Relaxed structures: Fm-3m Cu(100) on Pnma CaSnO3(010)

5 cells of Cu(100) on 1 of CaSnO3(010), with [031] along [001]; the film is strained by +0.7% and −2.4% in the plane and +1.2% along its normal. The learned potential PET-MAD placed the film on the substrate, for up to three pairs of terminations. DFT then relaxed up to 6 Å on each side of the interface, with the rest of the substrate held and the rest of the film rigid, and the same atoms of each slab alone.

The interface (Ca10Cu35O30Sn10), relaxed in r2SCAN+rVV10:
85
Lattice="5.5101 0 0 0 5.6828 0 0 0 44.8" pbc="T T F"
O 3.226 2.615 7.038
O 5.038 5.455 7.04
Ca 2.883 0.353 7.228
Ca 5.385 3.196 7.228
O 1.038 1.751 8.604
O 1.718 4.591 8.605
Sn 0.018 0.011 8.996
Sn 2.738 2.852 8.995
O 3.804 1.102 9.416
O 4.463 3.944 9.417
O 0.571 0.222 10.97
Ca 5.439 2.531 10.984
O 2.184 3.063 10.97
Ca 2.826 5.372 10.984
O 3.842 1.141 12.513
O 4.423 3.982 12.513
Sn 0 0 12.938
Sn 2.755 2.841 12.938
O 1.087 1.7 13.364
O 1.668 4.542 13.364
Ca 2.678 0.306 14.91
O 3.325 2.624 14.91
Ca 0.077 3.147 14.91
O 4.94 5.465 14.91
O 1.087 1.7 16.456
O 1.668 4.542 16.456
Sn 0 0 16.881
Sn 2.755 2.841 16.881
O 3.842 1.141 17.306
O 4.423 3.982 17.306
O 0.57 0.218 18.852
Ca 5.433 2.535 18.852
O 2.185 3.059 18.852
Ca 2.832 5.377 18.852
O 3.837 1.143 20.394
O 4.421 3.987 20.404
Sn 5.506 0.007 20.817
Sn 2.758 2.846 20.822
O 1.086 1.71 21.216
O 1.665 4.547 21.212
Ca 2.673 0.308 22.722
O 3.357 2.608 22.802
Ca 0.082 3.15 22.777
O 4.916 5.499 22.793
O 1.196 1.615 24.166
O 1.617 4.478 24.15
Sn 0.059 0.022 24.73
Sn 2.734 2.888 24.752
O 4.477 3.968 25.109
O 3.916 1.183 25.375
Cu 2.933 0.613 27.03
Cu 5.251 1.668 27.035
Cu 4.125 3.97 27.066
Cu 1.872 2.895 27.225
Cu 0.828 5.108 27.215
Cu 4.637 0.027 28.881
Cu 1.346 1.154 28.889
Cu 3.575 2.28 28.889
Cu 0.214 3.416 28.925
Cu 2.499 4.576 28.904
Cu 3.001 0.599 30.693
Cu 5.211 1.712 30.707
Cu 1.904 2.864 30.693
Cu 4.106 4.003 30.718
Cu 0.802 5.128 30.693
Cu 4.658 0.02 32.501
Cu 1.352 1.157 32.501
Cu 3.556 2.293 32.501
Cu 0.25 3.43 32.501
Cu 2.454 4.567 32.501
Cu 3.005 0.59 34.278
Cu 5.209 1.727 34.278
Cu 1.903 2.863 34.278
Cu 4.107 4 34.278
Cu 0.8 5.136 34.278
Cu 4.656 0.019 36.074
Cu 1.35 1.156 36.074
Cu 3.554 2.292 36.074
Cu 0.248 3.429 36.074
Cu 2.452 4.565 36.074
Cu 3.002 0.588 37.814
Cu 5.206 1.724 37.814
Cu 1.9 2.861 37.814
Cu 4.104 3.997 37.814
Cu 0.798 5.134 37.814

The strained slab of Fm-3m Cu(100) alone (Cu35), relaxed in r2SCAN+rVV10:
35
Lattice="5.5101 0 0 0 5.6828 0 0 0 24" pbc="T T F"
Cu 2.998 0.617 6.655
Cu 5.203 1.753 6.656
Cu 1.897 2.89 6.655
Cu 4.101 4.027 6.656
Cu 0.795 5.162 6.655
Cu 4.652 0.049 8.405
Cu 1.346 1.185 8.405
Cu 3.55 2.322 8.405
Cu 0.244 3.459 8.405
Cu 2.447 4.595 8.405
Cu 2.999 0.618 10.205
Cu 5.203 1.754 10.205
Cu 1.897 2.891 10.205
Cu 4.101 4.027 10.205
Cu 0.795 5.164 10.205
Cu 4.653 0.049 12.003
Cu 1.347 1.186 12.003
Cu 3.551 2.322 12.003
Cu 0.245 3.459 12.003
Cu 2.449 4.596 12.003
Cu 2.999 0.619 13.779
Cu 5.204 1.756 13.779
Cu 1.897 2.892 13.779
Cu 4.101 4.029 13.779
Cu 0.795 5.165 13.779
Cu 4.651 0.048 15.576
Cu 1.345 1.185 15.576
Cu 3.549 2.321 15.576
Cu 0.243 3.458 15.576
Cu 2.447 4.594 15.576
Cu 2.997 0.616 17.315
Cu 5.201 1.753 17.315
Cu 1.895 2.89 17.315
Cu 4.099 4.026 17.315
Cu 0.793 5.163 17.315

The interface (Ca10Cu35O30Sn10), relaxed in r2SCAN+rVV10:
85
Lattice="5.5101 0 0 0 5.6828 0 0 0 44.8" pbc="T T F"
O 3.768 1.106 6.891
O 4.495 3.949 6.89
Sn 5.419 0.029 7.302
Sn 2.847 2.871 7.301
O 1.173 1.613 7.64
O 1.582 4.454 7.641
Ca 2.654 0.288 9.173
Ca 0.101 3.129 9.173
O 3.332 2.624 9.255
O 4.933 5.465 9.256
O 1.091 1.69 10.759
O 1.663 4.531 10.76
Sn 2.755 2.835 11.214
Sn 0 5.676 11.215
O 3.842 1.141 11.637
O 4.423 3.982 11.637
O 0.57 0.218 13.183
Ca 5.433 2.535 13.183
O 2.185 3.059 13.183
Ca 2.832 5.377 13.183
O 3.842 1.141 14.729
O 4.423 3.982 14.729
Sn 0 0 15.155
Sn 2.755 2.841 15.155
O 1.087 1.7 15.58
O 1.668 4.542 15.58
Ca 2.678 0.306 17.126
O 3.325 2.624 17.126
Ca 0.077 3.147 17.126
O 4.94 5.465 17.126
O 1.087 1.7 18.672
O 1.668 4.542 18.672
Sn 0 0 19.098
Sn 2.755 2.841 19.098
O 3.842 1.141 19.523
O 4.423 3.982 19.523
Ca 5.439 2.531 21.036
Ca 2.824 5.37 21.032
O 0.571 0.219 21.067
O 2.184 3.062 21.068
O 3.819 1.121 22.583
O 4.441 3.962 22.601
Sn 5.501 0.011 23.036
Sn 2.76 2.845 23.04
O 1.094 1.691 23.453
O 1.653 4.526 23.458
Ca 2.764 0.341 24.799
Ca 5.489 3.187 24.801
O 3.321 2.581 24.997
O 4.945 5.46 24.992
Cu 4.809 0.013 27.031
Cu 3.533 2.461 27.066
Cu 1.384 1.259 27.378
Cu 2.448 4.681 27.397
Cu 0.34 3.48 27.503
Cu 3.102 0.677 28.994
Cu 5.191 1.789 29.032
Cu 2.008 2.913 29.109
Cu 4.141 4.097 29.051
Cu 0.813 5.258 29.1
Cu 4.691 0.106 30.87
Cu 1.4 1.242 30.853
Cu 3.614 2.375 30.876
Cu 0.298 3.507 30.852
Cu 2.497 4.663 30.859
Cu 3.051 0.674 32.663
Cu 5.255 1.81 32.663
Cu 1.949 2.947 32.663
Cu 4.153 4.083 32.663
Cu 0.847 5.22 32.663
Cu 4.704 0.107 34.439
Cu 1.398 1.243 34.439
Cu 3.602 2.38 34.439
Cu 0.296 3.516 34.439
Cu 2.5 4.653 34.439
Cu 3.049 0.672 36.236
Cu 5.253 1.809 36.236
Cu 1.947 2.945 36.236
Cu 4.151 4.082 36.236
Cu 0.845 5.218 36.236
Cu 4.701 0.104 37.976
Cu 1.395 1.241 37.976
Cu 3.599 2.377 37.976
Cu 0.293 3.514 37.976
Cu 2.497 4.65 37.976
